Relaxed structures: Pnma NiGe(001) on F-43m ZnS(100)

3 cells of NiGe(001) on 4 of ZnS(100), with [100] along [001]; the film is strained by +4.5% and +1.0% in the plane and −3.4% along its normal. The learned potential PET-MAD placed the film on the substrate, for up to three pairs of terminations. DFT then relaxed up to 6 Å on each side of the interface, with the rest of the substrate held and the rest of the film rigid, and the same atoms of each slab alone.

The interface (24 Ge, 24 Ni, 28 S and 28 Zn atoms), relaxed in r2SCAN+rVV10:
104
Lattice="3.7975 3.7975 0 -7.595 7.595 0 0 0 43.2" pbc="T T F"
Zn 1.893 1.901 7.46
Zn -1.904 5.698 7.46
S -0.215 1.901 7.66
S -4.012 5.699 7.66
S 0.205 5.699 7.656
S -3.593 9.496 7.656
Zn -0.002 0.001 9.046
Zn -3.799 3.799 9.046
Zn -0.002 3.801 9.046
Zn -3.8 7.598 9.046
S -1.901 3.815 10.399
S 1.896 3.783 10.397
S -5.698 7.613 10.399
S -1.901 7.58 10.397
Zn -1.898 1.899 11.737
Zn -5.696 5.696 11.737
Zn 1.899 1.901 11.758
Zn -1.898 5.698 11.758
S 0 1.899 13.08
S -3.798 5.696 13.08
S 0 5.696 13.08
S -3.798 9.494 13.08
Zn 0 0 14.423
Zn -3.798 3.798 14.423
Zn 0 3.798 14.423
Zn -3.798 7.595 14.423
S -1.899 3.797 15.766
S 1.899 3.797 15.766
S -5.696 7.595 15.766
S -1.899 7.595 15.766
Zn -1.899 1.899 17.108
Zn 1.899 1.899 17.108
Zn -5.696 5.696 17.108
Zn -1.899 5.696 17.108
S 0 1.899 18.451
S -3.798 5.696 18.451
S 0 5.696 18.451
S -3.798 9.494 18.451
Zn -0.027 3.804 19.766
Zn -7.578 7.584 19.791
Zn -3.787 7.601 19.804
Zn -0.029 7.597 19.803
S -1.909 3.844 21.12
S 1.877 3.793 21.067
S -5.682 7.568 21.151
S -1.91 7.636 21.192
Zn -1.874 1.909 22.375
Zn 1.817 1.908 22.416
Zn -1.991 5.722 22.508
Zn -5.638 5.719 22.604
S 0.044 5.665 23.716
S -0.067 1.699 23.785
S -3.909 9.659 23.758
S -3.745 5.641 23.993
Zn 0.31 3.662 24.78
Zn -3.964 7.701 25.015
Ge -4.078 10.886 25.919
Ge 0.843 6.02 26.002
Ge -1.702 8.384 26.234
Ni -0.584 1.92 26.27
Ni -3.118 4.521 26.471
Ni -5.646 6.966 26.688
Ni 1.426 3.863 26.919
Ni -1.129 6.376 27.212
Ni -3.767 8.918 27.221
Ge -0.982 4.011 27.447
Ge 1.455 1.517 27.484
Ge -3.533 6.512 27.619
Ge -1.201 1.276 28.579
Ge -3.725 3.819 28.72
Ge -2.519 10.096 28.833
Ni 2.653 2.684 29.18
Ni 0.208 5.151 29.167
Ni -2.337 7.723 29.225
Ni -1.696 3.277 29.768
Ni -6.805 8.383 29.803
Ni -4.219 5.844 29.885
Ge 0.69 3.188 30.395
Ge -1.789 5.696 30.379
Ge -4.369 8.281 30.383
Ge 0.903 5.908 31.456
Ge -1.628 8.44 31.456
Ge -4.16 10.971 31.456
Ni -0.488 1.985 32.001
Ni -3.02 4.516 32.001
Ni -5.551 7.048 32.001
Ni 1.433 3.906 32.66
Ni -1.098 6.437 32.66
Ni -3.63 8.969 32.66
Ge -0.956 4.049 33.095
Ge -3.488 6.581 33.095
Ge -6.019 9.112 33.095
Ge -1.194 1.278 34.341
Ge -3.726 3.81 34.341
Ge -6.257 6.342 34.341
Ni 0.231 5.233 34.752
Ni -2.301 7.765 34.752
Ni -4.833 10.296 34.752
Ni -1.604 3.399 35.283
Ni -4.136 5.931 35.283
Ni -6.667 8.463 35.283
Ge 0.704 3.172 35.741
Ge -1.828 5.704 35.741
Ge -4.36 8.236 35.741

The strained slab of Pnma NiGe(001) alone (24 Ge and 24 Ni atoms), relaxed in r2SCAN+rVV10:
48
Lattice="3.7975 3.7975 0 -7.595 7.595 0 0 0 23.04" pbc="T T F"
Ge 0.859 5.896 6.704
Ge -1.671 8.429 6.702
Ge -4.202 10.961 6.703
Ni -0.615 1.891 7.194
Ni -3.146 4.421 7.194
Ni -5.678 6.954 7.194
Ni 1.364 3.867 7.724
Ni -1.17 6.401 7.723
Ni -3.7 8.931 7.723
Ge -1.014 4.023 8.073
Ge -3.547 6.553 8.073
Ge -6.078 9.085 8.073
Ge 2.542 5.047 9.352
Ge 0.01 7.579 9.352
Ge -2.522 10.11 9.352
Ni 0.15 5.187 9.796
Ni -2.382 7.718 9.796
Ni -4.913 10.25 9.796
Ni -1.726 3.311 10.428
Ni -4.257 5.843 10.428
Ni -6.789 8.374 10.428
Ge 0.688 3.194 10.98
Ge -1.843 5.725 10.98
Ge -4.375 8.257 10.98
Ge 0.884 5.921 12.06
Ge -1.648 8.453 12.06
Ge -4.18 10.984 12.06
Ni -0.508 1.998 12.605
Ni -3.039 4.529 12.605
Ni -5.571 7.061 12.605
Ni 1.414 3.919 13.263
Ni -1.118 6.45 13.263
Ni -3.65 8.982 13.263
Ge -0.976 4.062 13.699
Ge -3.507 6.594 13.699
Ge -6.039 9.125 13.699
Ge -1.214 1.292 14.945
Ge -3.745 3.823 14.945
Ge -6.277 6.355 14.945
Ni 0.211 5.246 15.356
Ni -2.321 7.778 15.356
Ni -4.853 10.309 15.356
Ni -1.624 3.412 15.887
Ni -4.155 5.944 15.887
Ni -6.687 8.476 15.887
Ge 0.684 3.185 16.345
Ge -1.848 5.717 16.345
Ge -4.379 8.249 16.345

The interface (24 Ge, 24 Ni, 28 S and 28 Zn atoms), relaxed in r2SCAN+rVV10:
104
Lattice="3.7975 3.7975 0 -7.595 7.595 0 0 0 43.2" pbc="T T F"
S -0.005 1.899 6.806
S -3.802 5.696 6.806
Zn -0.004 0.452 8.415
Zn -0.002 3.349 8.414
Zn -3.801 4.25 8.415
Zn -3.8 7.146 8.414
S -1.902 3.8 9.677
S 1.893 3.801 9.678
S -5.699 7.598 9.677
S -1.905 7.598 9.678
Zn -1.876 5.699 11.031
Zn 1.87 5.699 11.033
Zn -5.673 9.497 11.031
Zn -1.927 9.497 11.033
S -0.003 1.899 12.359
S -3.8 5.696 12.359
S -0.003 5.697 12.388
S -3.8 9.494 12.388
Zn 0 0 13.714
Zn -3.798 3.798 13.714
Zn 0 3.798 13.714
Zn -3.798 7.595 13.714
S -1.899 3.797 15.056
S 1.899 3.797 15.056
S -5.696 7.595 15.056
S -1.899 7.595 15.056
Zn -1.899 1.899 16.399
Zn 1.899 1.899 16.399
Zn -5.696 5.696 16.399
Zn -1.899 5.696 16.399
S 0 1.899 17.742
S -3.798 5.696 17.742
S 0 5.696 17.742
S -3.798 9.494 17.742
Zn 0 0 19.084
Zn -3.798 3.798 19.084
Zn 0 3.798 19.084
Zn -3.798 7.595 19.084
S 1.889 3.828 20.402
S -1.91 3.899 20.414
S -5.682 7.524 20.406
S -1.899 7.585 20.466
Zn -5.674 9.455 21.642
Zn -1.965 1.994 21.679
Zn -5.658 5.669 21.831
Zn -1.904 5.723 21.889
S -0.016 1.892 22.895
S -3.843 9.509 23.063
S 0.052 5.787 23.167
S -3.809 5.67 23.289
Zn 0.461 3.728 24.211
Zn 3.385 3.855 24.3
Zn -4.098 7.635 24.447
Zn -0.024 7.597 24.809
S -1.439 3.609 25.61
S -6.097 8.12 25.593
Ge 1.917 3.772 26.365
Ge -1.005 5.883 26.639
Ge -3.181 8.469 26.594
Ni 1.432 5.994 27.14
Ni -0.907 8.146 27.141
Ni -3.43 10.778 27.103
Ni -5.611 9.252 27.463
Ni -0.176 3.822 27.579
Ni -2.906 6.457 27.862
Ge -0.308 1.47 28.213
Ge -5.225 6.445 28.207
Ge -2.756 4.113 28.386
Ge -4.272 10.108 29.239
Ge 0.839 5.103 29.304
Ge -1.687 7.638 29.406
Ni 0.955 2.682 29.82
Ni -1.519 5.225 29.948
Ni -4.125 7.739 29.876
Ni 2.867 4.548 30.473
Ni -2.25 9.676 30.503
Ni 0.353 7.116 30.59
Ge -1.03 3.173 31.076
Ge -3.597 5.74 31.072
Ge -6.125 8.271 31.056
Ge 1.68 3.389 32.146
Ge -0.852 5.92 32.146
Ge -3.384 8.452 32.146
Ni 1.554 5.795 32.691
Ni -0.978 8.326 32.691
Ni -3.509 10.858 32.691
Ni -0.322 3.918 33.349
Ni -2.854 6.45 33.349
Ni -5.385 8.982 33.349
Ge -0.18 1.53 33.785
Ge -2.711 4.061 33.785
Ge -5.243 6.593 33.785
Ge 0.848 5.088 35.031
Ge -1.684 7.62 35.031
Ge -4.215 10.152 35.031
Ni 1.007 2.714 35.442
Ni -1.525 5.246 35.442
Ni -4.056 7.777 35.442
Ni -0.828 0.88 35.973
Ni -3.359 3.412 35.973
Ni -5.891 5.943 35.973
Ge -1.052 3.185 36.431
Ge -3.583 5.717 36.431
Ge -6.115 8.248 36.431
